Relaxed structures from a DFT study of a free-standing (-111) film of 5 cation layers cut from monoclinic (P21/c) ZrO2; with 3 HCl taken up on each face per 44 Å² cell

They can include metastable forms, forms that only their symmetry keeps from distorting, and reference structures, such as a clean host or a free molecule. Many lattices were held, and may come from another functional. Learned potentials proposed many of the starting structures, and made any amorphous part.

A film (6 Cl, 6 H, 40 O and 20 Zr atoms), relaxed in r2SCAN+rVV10:
72
Lattice="6.7597 0 0 3.2553 6.5656 0 0 0 32.4" pbc="T T F"
Cl 4.375 4.917 7.012
Cl 5.173 1.398 7.208
H 1.969 0.124 7.296
H 3.195 1.149 7.431
O 2.291 0.93 7.782
Cl 8.231 4.239 8.064
H 6.713 0.207 8.186
O 0.141 0.142 9.152
O 5.56 3.593 9.316
Zr 3.712 4.479 9.423
O 3.385 2.491 9.742
Zr 5.356 1.626 9.769
O 4.003 0.025 9.956
Zr 2.086 0.962 9.962
Zr 7.056 4.595 10.255
O 7.352 2.285 10.575
O 5.075 5.553 10.742
O 9.055 4.723 11
O 5.164 1.865 11.813
O 2.346 1.166 12.173
O 6.867 4.307 12.345
Zr 7.111 2.072 12.697
O 0.163 0.049 12.902
Zr 5.362 5.724 12.965
O 4.051 4.133 13.142
Zr 8.875 5.034 13.055
Zr 3.858 2.1 13.375
O 7.362 6.442 13.702
O 1.87 3.043 13.88
O 5.804 2.283 14.276
O 5.176 6.055 14.966
O 9.12 5.292 15.326
O 3.625 1.865 15.52
Zr 7.14 6.211 15.849
Zr 2.125 3.284 16.11
O 6.932 4.184 16.055
O 7.569 1.702 16.344
Zr 5.616 2.602 16.29
Zr 3.855 6.241 16.551
O 4.116 4.021 16.88
O 5.38 0.594 17.074
O 5.82 6.397 17.433
O 1.937 3.603 18.123
O 5.871 2.844 18.52
O 3.634 6.011 18.697
Zr 3.883 3.786 19.025
Zr 5.626 0.853 19.345
O 3.69 1.754 19.257
Zr 2.379 0.164 19.434
O 7.578 5.838 19.498
Zr 7.389 3.815 19.702
O 0.874 1.58 20.054
O 5.395 4.722 20.226
O 2.577 4.022 20.586
O 5.446 1.165 21.399
O 2.667 0.335 21.657
O 7.149 3.602 21.824
Zr 0.686 1.292 22.145
Zr 5.656 4.926 22.437
O 3.738 5.862 22.441
Zr 2.386 4.263 22.63
O 4.357 3.398 22.658
Zr 4.03 1.411 22.976
O 2.181 2.295 23.083
O 7.601 5.746 23.247
H 7.787 5.682 24.212
Cl 6.271 1.648 24.336
O 5.449 4.96 24.616
H 4.546 4.741 24.966
H 5.771 5.766 25.102
Cl 2.568 4.491 25.191
Cl 3.368 0.972 25.388

A film (6 Cl, 6 H, 40 O and 20 Zr atoms), relaxed in r2SCAN+rVV10:
72
Lattice="6.7597 0 0 3.2553 6.5656 0 0 0 32.4" pbc="T T F"
Cl 4.299 4.537 7
H 5.085 2.515 7.208
H 4.32 1.173 7.26
Cl 2.216 1.063 7.401
O 5.158 1.595 7.553
H 6.815 0.247 8.12
Cl 8.172 4.333 8.069
O 6.831 0.147 9.091
O 5.555 3.584 9.351
Zr 3.689 4.49 9.434
Zr 5.347 1.633 9.841
O 3.975 0.06 9.891
Zr 2.075 0.986 9.878
O 3.376 2.536 9.851
Zr 7.031 4.632 10.26
O 7.349 2.276 10.584
O 5.056 5.596 10.714
O 9.02 4.798 11
O 5.174 1.824 11.847
O 2.345 1.168 12.2
O 6.852 4.317 12.344
Zr 7.127 2.076 12.709
O 0.163 0.06 12.949
Zr 5.355 5.739 12.973
O 4.039 4.135 13.098
Zr 8.868 5.046 13.062
Zr 3.849 2.11 13.391
O 7.361 6.444 13.721
O 1.866 3.061 13.892
O 5.802 2.319 14.283
O 5.181 6.024 14.979
O 9.122 5.29 15.341
O 3.623 1.866 15.525
Zr 7.142 6.207 15.861
Zr 2.127 3.286 16.126
O 6.94 4.186 16.095
O 7.57 1.698 16.332
Zr 5.62 2.602 16.296
Zr 3.858 6.241 16.562
O 4.12 4.018 16.895
O 5.383 0.597 17.082
O 5.82 6.414 17.442
O 1.945 3.583 18.141
O 5.878 2.839 18.534
O 3.638 6.007 18.706
Zr 3.89 3.78 19.038
O 3.698 1.75 19.28
Zr 2.385 0.16 19.445
Zr 5.632 0.849 19.357
O 7.583 5.831 19.497
Zr 7.395 3.81 19.715
O 0.881 1.573 20.068
O 5.401 4.719 20.237
O 2.582 4.025 20.598
O 5.454 1.155 21.412
O 2.675 0.329 21.67
O 7.156 3.597 21.836
Zr 0.694 1.286 22.157
Zr 5.664 4.921 22.451
O 3.747 5.857 22.459
Zr 2.394 4.258 22.642
O 4.364 3.392 22.666
Zr 4.038 1.405 22.988
O 2.189 2.29 23.094
O 7.609 5.74 23.26
H 7.796 5.676 24.226
Cl 6.278 1.646 24.348
O 5.459 4.952 24.63
H 4.554 4.733 24.98
H 5.78 5.758 25.116
Cl 2.577 4.484 25.204
Cl 3.375 0.965 25.4

A film (6 Cl, 6 H, 40 O and 20 Zr atoms), relaxed in r2SCAN+rVV10:
72
Lattice="6.7597 0 0 3.2553 6.5656 0 0 0 32.3" pbc="T T F"
H 4.699 3.68 6.977
H 4.82 5.26 6.982
Cl 5.481 1.622 7.121
O 4.231 4.511 7.215
Cl 2.334 0.623 7.377
Cl 8.243 4.253 8.011
H 6.76 0.215 8.119
O 0.098 0.035 9.083
O 5.554 3.605 9.288
Zr 3.691 4.44 9.443
Zr 5.37 1.6 9.682
O 3.399 2.45 9.654
Zr 2.1 0.911 9.832
O 4.039 0.001 9.947
Zr 7.06 4.574 10.211
O 7.364 2.236 10.468
O 5.076 5.548 10.699
O 2.306 4.645 10.975
O 5.182 1.891 11.735
O 2.356 1.162 12.112
O 6.873 4.29 12.29
Zr 7.128 2.054 12.616
O 0.161 0.031 12.819
Zr 5.369 5.725 12.905
Zr 8.878 5.02 13.028
O 4.066 4.128 13.114
Zr 3.874 2.091 13.301
O 7.368 6.433 13.639
O 1.876 3.028 13.823
O 5.826 2.24 14.211
O 5.177 6.079 14.904
O 9.125 5.292 15.263
O 3.636 1.863 15.455
Zr 7.142 6.213 15.79
Zr 2.133 3.277 16.045
O 6.935 4.181 15.966
Zr 5.625 2.602 16.218
O 7.578 1.705 16.309
Zr 3.86 6.242 16.49
O 4.122 4.022 16.811
O 5.385 0.592 17.01
O 5.826 6.383 17.374
O 1.939 3.626 18.055
O 5.874 2.852 18.453
O 3.638 6.016 18.636
Zr 3.887 3.793 18.958
O 3.69 1.759 19.179
Zr 5.629 0.86 19.276
Zr 2.381 0.17 19.373
O 7.583 5.846 19.444
Zr 7.392 3.822 19.637
O 0.876 1.588 19.987
O 5.397 4.727 20.162
O 2.581 4.02 20.521
O 5.446 1.179 21.331
O 2.668 0.344 21.591
O 7.152 3.611 21.761
Zr 0.687 1.302 22.078
Zr 5.658 4.934 22.373
O 3.738 5.871 22.372
O 4.358 3.407 22.597
Zr 2.387 4.271 22.564
Zr 4.032 1.419 22.91
O 2.183 2.303 23.017
O 7.602 5.755 23.181
H 7.789 5.691 24.147
Cl 6.273 1.657 24.27
O 5.447 4.976 24.552
H 4.543 4.757 24.902
H 5.77 5.782 25.037
Cl 2.567 4.5 25.126
Cl 3.371 0.984 25.323
